Relaxed crystal structures

BiScTe3 (P4/nmm), relaxed in r2SCAN+rVV10:
{"group": "P4/nmm", "origin": 2, "cell": {"a": 4.46, "c": 14.995}, "sites": [["Bi", "2c", 0.25, 0.25, 0.3959], ["Sc", "2c", 0.25, 0.25, 0.8615], ["Te", "2a", 0.75, 0.25, 0], ["Te", "2c", 0.25, 0.25, 0.1989], ["Te", "2c", 0.25, 0.25, 0.6198]]}

BiScTe3 (Fddd), relaxed in r2SCAN+rVV10:
{"group": "Fddd", "origin": 2, "cell": {"a": 12.258, "b": 8.629, "c": 25.531}, "sites": [["Sc", "16g", 0.125, 0.125, 0.0432], ["Bi", "16g", 0.125, 0.125, 0.364], ["Te", "16f", 0.125, 0.3647, 0.125], ["Te", "32h", 0.1171, 0.3725, 0.4647]]}

BiScTe3 (C2/m), relaxed in r2SCAN+rVV10:
{"group": "C2/m", "cell": {"a": 7.348, "b": 12.886, "c": 20.861, "beta": 96.55}, "sites": [["Sc", "4g", 0, 0.3382, 0], ["Te", "4i", 0.3576, 0, 0.0787], ["Te", "8j", 0.3597, 0.324, 0.079], ["Sc", "8j", 0.7181, 0.336, 0.1578], ["Te", "4i", 0.0809, 0, 0.236], ["Te", "8j", 0.0739, 0.3279, 0.2369], ["Bi", "4i", 0.4466, 0, 0.3394], ["Bi", "8j", 0.4459, 0.3326, 0.3395], ["Te", "4i", 0.8068, 0, 0.4265], ["Te", "8j", 0.8078, 0.3336, 0.4234]]}

BiScTe3 (C2/m), relaxed in r2SCAN+rVV10:
{"group": "C2/m", "cell": {"a": 15.434, "b": 4.241, "c": 10.081, "beta": 93.86}, "sites": [["Bi", "4i", 0.6152, 0, 0.4608], ["Sc", "4i", 0.1993, 0, 0.1349], ["Te", "4i", 0.035, 0, 0.2835], ["Te", "4i", 0.7739, 0, 0.325], ["Te", "4i", 0.369, 0, 0.0314]]}

BiScTe3 (R-3m), relaxed in r2SCAN+rVV10:
{"group": "R-3m", "cell": {"a": 4.261, "c": 62.52}, "sites": [["Te", "6c", 0, 0, 0.3586], ["Bi", "6c", 0, 0, 0.0533], ["Te", "6c", 0, 0, 0.7542], ["Sc", "6c", 0, 0, 0.4502], ["Te", "6c", 0, 0, 0.14]]}

BiScTe3 (R-3m), relaxed in r2SCAN+rVV10:
{"group": "R-3m", "cell": {"a": 4.26, "c": 124.938}, "sites": [["Te", "6c", 0, 0, 0.6793], ["Bi", "6c", 0, 0, 0.0266], ["Te", "6c", 0, 0, 0.3772], ["Sc", "6c", 0, 0, 0.7251], ["Te", "6c", 0, 0, 0.0701], ["Te", "6c", 0, 0, 0.4293], ["Bi", "6c", 0, 0, 0.7766], ["Te", "6c", 0, 0, 0.1271], ["Sc", "6c", 0, 0, 0.4751], ["Te", "6c", 0, 0, 0.8201]]}

BiScTe3 (R3m), relaxed in r2SCAN+rVV10:
{"group": "R3m", "cell": {"a": 8.547, "c": 31.057}, "sites": [["Te", "3a", 0, 0, 0.996], ["Te", "9b", 0.4906, 0.5094, 0.9995], ["Bi", "9b", 0.8348, 0.1652, 0.0685], ["Sc", "3a", 0, 0, 0.3911], ["Sc", "9b", 0.1699, 0.8301, 0.9406], ["Bi", "3a", 0, 0, 0.599], ["Te", "9b", 0.1776, 0.8224, 0.1183], ["Te", "3a", 0, 0, 0.7898], ["Te", "9b", 0.8429, 0.1571, 0.8882], ["Te", "3a", 0, 0, 0.2244]]}

BiScTe3 (P2/c), relaxed in r2SCAN+rVV10:
{"group": "P2/c", "cell": {"a": 10.611, "b": 8.618, "c": 7.349, "beta": 102.31}, "sites": [["Bi", "4g", 0.2054, 0.8767, 0.6467], ["Sc", "4g", 0.1745, 0.3798, 0.6431], ["Te", "2e", 0, 0.8539, 0.25], ["Te", "2e", 0, 0.3844, 0.25], ["Te", "4g", 0.3515, 0.8552, 0.0435], ["Te", "4g", 0.3372, 0.3897, 0.0133]]}

BiScTe3 (P63mc), relaxed in r2SCAN+rVV10:
{"group": "P6_3mc", "cell": {"a": 4.249, "c": 20.843}, "sites": [["Te", "2b", "1/3", "2/3", 0], ["Sc", "2a", 0, 0, 0.0719], ["Te", "2b", "1/3", "2/3", 0.6573], ["Bi", "2b", "1/3", "2/3", 0.2641], ["Te", "2a", 0, 0, 0.3476]]}

BiScTe3 (P21/m), relaxed in r2SCAN+rVV10:
{"group": "P2_1/m", "cell": {"a": 10.629, "b": 4.227, "c": 14.956, "beta": 90.41}, "sites": [["Bi", "2e", 0.0237, 0.25, 0.1266], ["Bi", "2e", 0.624, 0.25, 0.7807], ["Sc", "2e", 0.0056, 0.25, 0.6176], ["Sc", "2e", 0.6697, 0.25, 0.3039], ["Te", "2e", 0.1608, 0.25, 0.3053], ["Te", "2e", 0.1673, 0.25, 0.7751], ["Te", "2e", 0.4761, 0.25, 0.6136], ["Te", "2e", 0.5306, 0.25, 0.1334], ["Te", "2e", 0.8194, 0.25, 0.96], ["Te", "2e", 0.8409, 0.25, 0.4608]]}

BiScTe3 (P21/m), relaxed in r2SCAN:
{"group": "P2_1/m", "cell": {"a": 10.771, "b": 4.256, "c": 15.195, "beta": 91.08}, "sites": [["Bi", "2e", 0.0213, 0.25, 0.128], ["Bi", "2e", 0.623, 0.25, 0.7774], ["Sc", "2e", 0.0043, 0.25, 0.6179], ["Sc", "2e", 0.6725, 0.25, 0.3048], ["Te", "2e", 0.1582, 0.25, 0.3048], ["Te", "2e", 0.1675, 0.25, 0.7729], ["Te", "2e", 0.4706, 0.25, 0.6146], ["Te", "2e", 0.5275, 0.25, 0.1384], ["Te", "2e", 0.8247, 0.25, 0.9554], ["Te", "2e", 0.8455, 0.25, 0.4592]]}
